Relaxed structures: P63/mmc InSe(0001) on C2/c SrSiO3(11-1)

11 cells of InSe(0001) on 2 of SrSiO3(11-1), with [14-50] along [112]; the film is strained by +4.3% and −3.5% in the plane and −0.4% along its normal. The learned potential PET-MAD placed the film on the substrate, for up to three pairs of terminations. DFT then relaxed up to 6 Å on each side of the interface, with the rest of the substrate held and the rest of the film rigid, and the same atoms of each slab alone.

The interface (66 In, 144 O, 66 Se, 48 Si and 48 Sr atoms), relaxed in r2SCAN+rVV10:
372
Lattice="-0.0818 10.9422 0 -14.2034 0 0 0 0 61.44" pbc="T T F"
O -11.338 5.192 6.964
O -4.236 5.192 6.964
Si -10.809 6.341 7.892
Si -3.708 6.341 7.892
O -11.064 7.919 7.865
O -3.962 7.919 7.865
O -9.141 6.262 8.131
O -2.039 6.262 8.131
Sr -12.452 3.675 8.439
Sr -5.351 3.675 8.439
Sr -8.815 8.805 8.492
Sr -1.713 8.805 8.492
O -13.687 9.973 8.729
O -6.586 9.973 8.729
O -7.394 4.489 9.099
O -0.292 4.489 9.099
Si -8.189 5.825 9.396
Si -1.088 5.825 9.396
O -11.477 5.9 9.414
O -4.375 5.9 9.414
O -13.425 1.711 9.628
O -6.324 1.711 9.628
Si -13.845 0.181 9.783
Si -6.743 0.181 9.783
O -7.501 7.186 9.896
O -0.399 7.186 9.896
O -8.417 0.215 10.016
O -1.315 0.215 10.016
Sr -12.36 8.245 10.082
Sr -5.258 8.245 10.082
Sr -8.695 2.799 10.414
Sr -1.593 2.799 10.414
O -11.154 3.68 10.731
O -4.053 3.68 10.731
O -9.201 5.372 10.651
O -2.099 5.372 10.651
O -10.114 9.213 10.673
O -3.013 9.213 10.673
Si -10.855 5.262 10.798
Si -3.754 5.262 10.798
Si -9.452 10.546 11.25
Si -2.35 10.546 11.25
O -13.27 10.626 11.245
O -6.169 10.626 11.245
O -10.142 0.874 11.812
O -3.041 0.874 11.812
O -11.241 6.241 11.981
O -4.139 6.241 11.981
Sr -12.258 1.974 12.164
Sr -5.157 1.974 12.164
Sr -8.809 7.397 12.292
Sr -1.707 7.397 12.292
O -7.653 2.956 12.516
O -0.552 2.956 12.516
O -8.425 10.067 12.469
O -1.324 10.067 12.469
Si -13.864 10.011 12.683
Si -6.763 10.011 12.683
O -13.485 8.472 12.754
O -6.384 8.472 12.754
O -7.713 5.61 13.542
O -0.612 5.61 13.542
Si -7.329 4.065 13.613
Si -0.227 4.065 13.613
O -13.448 0.148 13.818
O -6.346 0.148 13.818
O -12.775 4.017 13.833
O -5.673 4.017 13.833
Sr -12.384 6.657 14.039
Sr -5.283 6.657 14.039
Sr -8.854 1.146 14.138
Sr -1.752 1.146 14.138
O -9.947 7.715 14.428
O -2.845 7.715 14.428
O -11 2.249 14.55
O -3.898 2.249 14.55
O -7.968 3.499 15.049
O -0.867 3.499 15.049
Si -11.758 3.549 15.075
Si -4.656 3.549 15.075
Si -10.334 8.786 15.54
Si -3.232 8.786 15.54
O -9.987 10.338 15.482
O -2.885 10.338 15.482
O -11.064 4.88 15.616
O -3.962 4.88 15.616
O -11.989 8.689 15.734
O -4.887 8.689 15.734
Sr -12.343 0.386 16.011
Sr -5.241 0.386 16.011
Sr -8.833 5.857 16.011
Sr -1.731 5.857 16.011
O -12.778 3.025 16.289
O -5.677 3.025 16.289
O -13.703 6.833 16.407
O -6.601 6.833 16.407
O -7.679 1.375 16.541
O -0.577 1.375 16.541
Si -7.332 2.928 16.482
Si -0.23 2.928 16.482
Si -13.009 8.165 16.948
Si -5.908 8.165 16.948
O -9.697 8.214 16.974
O -2.596 8.214 16.974
O -13.767 9.464 17.473
O -6.665 9.464 17.473
O -7.718 3.998 17.594
O -0.617 3.998 17.594
Sr -8.812 10.568 17.885
Sr -1.71 10.568 17.885
Sr -12.383 5.056 17.983
Sr -5.281 5.056 17.983
O -11.238 0.623 18.205
O -4.136 0.623 18.205
O -11.993 7.697 18.189
O -4.891 7.697 18.189
Si -10.336 7.649 18.409
Si -3.235 7.649 18.409
O -9.952 6.104 18.481
O -2.851 6.104 18.481
O -11.282 3.267 19.239
O -4.18 3.267 19.239
Si -10.898 1.722 19.311
Si -3.796 1.722 19.311
O -9.241 1.674 19.531
O -2.14 1.674 19.531
O -9.997 8.748 19.515
O -2.895 8.748 19.515
Sr -8.851 4.315 19.737
Sr -1.749 4.315 19.737
Sr -12.505 9.745 19.835
Sr -5.403 9.745 19.835
O -13.516 5.372 20.126
O -6.414 5.372 20.126
O -7.549 10.849 20.247
O -0.447 10.849 20.247
O -11.537 1.157 20.746
O -4.435 1.157 20.746
Si -8.225 1.206 20.773
Si -1.123 1.206 20.773
Si -13.902 6.443 21.238
Si -6.801 6.443 21.238
O -13.556 7.995 21.179
O -6.454 7.995 21.179
O -7.531 2.537 21.313
O -0.429 2.537 21.313
O -8.456 6.346 21.431
O -1.354 6.346 21.431
Sr -12.401 3.514 21.709
Sr -5.3 3.514 21.709
Sr -8.891 8.985 21.709
Sr -1.79 8.985 21.709
O -9.245 0.682 21.987
O -2.143 0.682 21.987
O -10.17 4.491 22.105
O -3.068 4.491 22.105
Si -10.9 0.585 22.18
Si -3.799 0.585 22.18
O -11.329 9.975 22.238
O -4.227 9.975 22.238
Si -9.476 5.822 22.645
Si -2.374 5.822 22.645
O -13.266 5.872 22.671
O -6.164 5.872 22.671
O -10.234 7.122 23.171
O -3.132 7.122 23.171
O -11.287 1.656 23.292
O -4.185 1.656 23.292
Sr -12.38 8.225 23.582
Sr -5.278 8.225 23.582
Sr -8.85 2.713 23.681
Sr -1.748 2.713 23.681
O -8.46 5.354 23.887
O -1.358 5.354 23.887
O -7.786 9.223 23.902
O -0.684 9.223 23.902
Si -13.905 5.306 24.107
Si -6.803 5.306 24.107
O -13.521 3.761 24.178
O -6.419 3.761 24.178
O -7.768 0.887 24.971
O -0.625 0.928 24.954
Si -7.447 10.292 25.04
Si -0.35 10.321 25.015
O -13.572 6.413 25.208
O -6.477 6.419 25.206
O -12.898 10.233 25.223
O -5.787 10.261 25.266
Sr -12.407 1.975 25.447
Sr -5.319 1.963 25.426
Sr -1.87 7.433 25.515
Sr -8.985 7.393 25.566
O -2.841 3.136 25.775
O -9.963 3.151 25.759
O -11.125 8.474 25.94
O -3.988 8.519 25.916
O -0.973 9.725 26.442
O -8.043 9.657 26.469
Si -11.879 9.782 26.458
Si -4.76 9.786 26.493
Si -10.354 4.125 26.946
Si -3.272 4.17 26.894
O -2.988 5.752 26.934
O -11.123 0.184 26.963
O -4.924 4.024 27.021
O -10.065 5.706 27.04
O -4.021 0.178 27.08
O -12.006 3.992 27.101
Sr -12.537 6.61 27.316
Sr -5.442 6.612 27.313
Sr -8.863 1.075 27.471
Sr -1.764 1.189 27.623
O -6.636 2.169 27.731
O -12.855 9.23 27.707
O -5.723 9.159 27.71
Si -0.33 9.22 27.897
O -13.678 2.18 27.962
O -0.701 7.67 28.001
Si -7.394 9.187 27.953
O -7.814 7.653 28.117
Si -5.979 3.539 28.23
O -9.685 3.497 28.327
O -2.645 3.62 28.322
Si -12.986 3.564 28.394
O -6.776 4.872 28.543
O -13.815 4.89 28.673
O -0.649 10.346 28.954
O -7.645 10.372 28.963
Sr -5.343 0.543 29.321
Sr -1.645 5.841 29.253
Sr -12.522 0.454 29.368
Sr -8.739 5.702 29.355
O -5.017 3.102 29.488
O -10.246 1.227 29.56
O -11.938 3.245 29.627
Si -10.339 2.797 29.709
Si -3.379 3.116 29.747
O -3.003 1.581 29.839
O -3.013 4.34 30.726
O -9.501 3.543 30.842
Se -7.659 1.089 32.191
Se -2.685 7.246 32.246
Se -13.01 6.151 32.296
Se -6.491 8.217 32.272
Se -10.477 9.252 32.275
Se -14.262 10.068 32.346
Se -3.904 0.231 32.438
Se -1.088 2.992 32.392
Se -5.607 4.184 32.44
Se -11.805 2.08 32.525
Se -9.109 5.675 32.613
In -9.387 3.016 32.957
In -3.08 4.681 32.956
In -8.217 9.828 33.549
In -1.617 0.777 33.642
In -0.481 7.763 33.606
In -4.346 8.862 33.643
In -5.659 1.846 33.698
In -13.282 3.904 33.728
In -10.976 7.093 33.715
In -12.116 10.734 33.737
In -6.831 6.064 33.789
In -9.447 2.878 36.087
In -3.038 4.843 36.086
In -1.687 0.89 36.414
In -5.59 1.881 36.445
In -10.78 6.855 36.449
In -0.472 7.838 36.401
In -4.32 8.822 36.425
In -8.213 9.849 36.376
In -13.334 3.86 36.461
In -6.884 5.855 36.492
In -12.095 10.831 36.466
Se -3.911 0.215 37.631
Se -7.792 1.21 37.631
Se -11.673 2.204 37.631
Se -1.351 3.199 37.631
Se -5.232 4.194 37.631
Se -9.113 5.189 37.631
Se -12.994 6.183 37.631
Se -2.671 7.178 37.631
Se -6.553 8.173 37.631
Se -10.434 9.168 37.631
Se -0.111 10.162 37.631
Se -1.675 0.882 40.752
Se -5.556 1.877 40.752
Se -9.438 2.872 40.752
Se -13.319 3.866 40.752
Se -2.996 4.861 40.752
Se -6.877 5.856 40.752
Se -10.758 6.851 40.752
Se -0.436 7.845 40.752
Se -4.317 8.84 40.752
Se -8.198 9.835 40.752
Se -12.079 10.829 40.752
In -3.888 0.215 42.007
In -7.769 1.21 42.007
In -11.65 2.205 42.007
In -1.328 3.2 42.007
In -5.209 4.194 42.007
In -9.09 5.189 42.007
In -12.971 6.184 42.007
In -2.649 7.178 42.007
In -6.53 8.173 42.007
In -10.411 9.168 42.007
In -0.089 10.163 42.007
In -3.885 0.214 44.8
In -7.766 1.208 44.8
In -11.647 2.203 44.8
In -1.324 3.198 44.8
In -5.205 4.193 44.8
In -9.086 5.188 44.8
In -12.968 6.182 44.8
In -2.645 7.177 44.8
In -6.526 8.172 44.8
In -10.407 9.166 44.8
In -0.085 10.161 44.8
Se -1.672 0.88 46.055
Se -5.553 1.875 46.055
Se -9.434 2.87 46.055
Se -13.315 3.865 46.055
Se -2.993 4.859 46.055
Se -6.874 5.854 46.055
Se -10.755 6.849 46.055
Se -0.433 7.844 46.055
Se -4.314 8.838 46.055
Se -8.195 9.833 46.055
Se -12.076 10.828 46.055
Se -3.916 0.216 49.176
Se -7.797 1.211 49.176
Se -11.678 2.206 49.176
Se -1.356 3.201 49.176
Se -5.237 4.195 49.176
Se -9.118 5.19 49.176
Se -12.999 6.185 49.176
Se -2.677 7.18 49.176
Se -6.558 8.174 49.176
Se -10.439 9.169 49.176
Se -0.116 10.164 49.176
In -1.702 0.882 50.431
In -5.583 1.877 50.431
In -9.464 2.872 50.431
In -13.345 3.867 50.431
In -3.023 4.861 50.431
In -6.904 5.856 50.431
In -10.785 6.851 50.431
In -0.463 7.846 50.431
In -4.344 8.84 50.431
In -8.225 9.835 50.431
In -12.106 10.83 50.431
In -1.712 0.88 53.228
In -5.593 1.874 53.228
In -9.475 2.869 53.228
In -13.356 3.864 53.228
In -3.033 4.859 53.228
In -6.915 5.853 53.228
In -10.796 6.848 53.228
In -0.473 7.843 53.228
In -4.354 8.838 53.228
In -8.235 9.832 53.228
In -12.117 10.827 53.228
Se -3.926 0.213 54.484
Se -7.807 1.208 54.484
Se -11.688 2.203 54.484
Se -1.366 3.198 54.484
Se -5.247 4.192 54.484
Se -9.128 5.187 54.484
Se -13.009 6.182 54.484
Se -2.687 7.177 54.484
Se -6.568 8.171 54.484
Se -10.449 9.166 54.484
Se -0.127 10.161 54.484

The strained slab of P63/mmc InSe(0001) alone (66 In and 66 Se atoms), relaxed in r2SCAN+rVV10:
132
Lattice="-0.0818 10.9422 0 -14.2034 0 0 0 0 35.84" pbc="T T F"
Se -3.908 0.205 6.843
Se -7.789 1.199 6.841
Se -11.67 2.195 6.841
Se -1.347 3.19 6.843
Se -5.23 4.184 6.842
Se -9.112 5.178 6.841
Se -12.991 6.173 6.841
Se -2.669 7.168 6.844
Se -6.551 8.161 6.842
Se -10.431 9.157 6.842
Se -0.108 10.152 6.842
In -1.694 0.872 8.1
In -5.577 1.866 8.099
In -9.457 2.861 8.099
In -13.338 3.856 8.1
In -3.017 4.85 8.1
In -6.898 5.845 8.1
In -10.78 6.84 8.099
In -0.455 7.834 8.099
In -4.339 8.83 8.1
In -8.218 9.824 8.099
In -12.098 10.82 8.099
In -1.696 0.88 10.894
In -5.577 1.875 10.894
In -9.457 2.869 10.893
In -13.339 3.865 10.894
In -3.017 4.859 10.894
In -6.898 5.854 10.894
In -10.779 6.848 10.893
In -0.457 7.843 10.893
In -4.338 8.838 10.893
In -8.219 9.833 10.894
In -12.099 10.828 10.894
Se -3.911 0.212 12.146
Se -7.792 1.207 12.146
Se -11.673 2.202 12.146
Se -1.351 3.196 12.146
Se -5.232 4.191 12.146
Se -9.113 5.186 12.146
Se -12.994 6.181 12.146
Se -2.672 7.175 12.146
Se -6.553 8.17 12.146
Se -10.434 9.165 12.146
Se -0.112 10.16 12.146
Se -1.675 0.879 15.268
Se -5.557 1.874 15.268
Se -9.438 2.869 15.268
Se -13.319 3.864 15.268
Se -2.997 4.859 15.268
Se -6.878 5.853 15.268
Se -10.759 6.848 15.268
Se -0.436 7.843 15.268
Se -4.317 8.837 15.268
Se -8.198 9.832 15.268
Se -12.08 10.827 15.268
In -3.888 0.213 16.522
In -7.769 1.207 16.522
In -11.65 2.202 16.522
In -1.328 3.197 16.522
In -5.209 4.192 16.522
In -9.09 5.186 16.522
In -12.971 6.181 16.522
In -2.649 7.176 16.522
In -6.53 8.171 16.522
In -10.411 9.165 16.522
In -0.089 10.16 16.522
In -3.885 0.211 19.316
In -7.766 1.206 19.316
In -11.647 2.201 19.316
In -1.325 3.195 19.316
In -5.206 4.19 19.316
In -9.087 5.185 19.316
In -12.968 6.18 19.316
In -2.646 7.174 19.316
In -6.527 8.169 19.316
In -10.408 9.164 19.316
In -0.085 10.159 19.316
Se -1.672 0.878 20.57
Se -5.553 1.873 20.57
Se -9.434 2.867 20.57
Se -13.315 3.862 20.57
Se -2.993 4.857 20.57
Se -6.874 5.852 20.57
Se -10.755 6.846 20.57
Se -0.433 7.841 20.57
Se -4.314 8.836 20.57
Se -8.195 9.831 20.57
Se -12.076 10.825 20.57
Se -3.916 0.214 23.692
Se -7.797 1.209 23.692
Se -11.678 2.203 23.692
Se -1.356 3.198 23.692
Se -5.237 4.193 23.692
Se -9.118 5.188 23.692
Se -12.999 6.182 23.692
Se -2.677 7.177 23.692
Se -6.558 8.172 23.692
Se -10.439 9.166 23.692
Se -0.117 10.161 23.692
In -1.702 0.88 24.946
In -5.583 1.875 24.946
In -9.464 2.869 24.946
In -13.345 3.864 24.946
In -3.023 4.859 24.946
In -6.904 5.854 24.946
In -10.785 6.848 24.946
In -0.463 7.843 24.946
In -4.344 8.838 24.946
In -8.225 9.832 24.946
In -12.106 10.827 24.946
In -1.713 0.877 27.744
In -5.594 1.872 27.744
In -9.475 2.866 27.744
In -13.356 3.861 27.744
In -3.034 4.856 27.744
In -6.915 5.851 27.744
In -10.796 6.846 27.744
In -0.473 7.84 27.744
In -4.354 8.835 27.744
In -8.236 9.83 27.744
In -12.117 10.825 27.744
Se -3.926 0.211 28.999
Se -7.807 1.206 28.999
Se -11.688 2.2 28.999
Se -1.366 3.195 28.999
Se -5.247 4.19 28.999
Se -9.128 5.185 28.999
Se -13.009 6.179 28.999
Se -2.687 7.174 28.999
Se -6.568 8.169 28.999
Se -10.449 9.164 28.999
Se -0.127 10.158 28.999
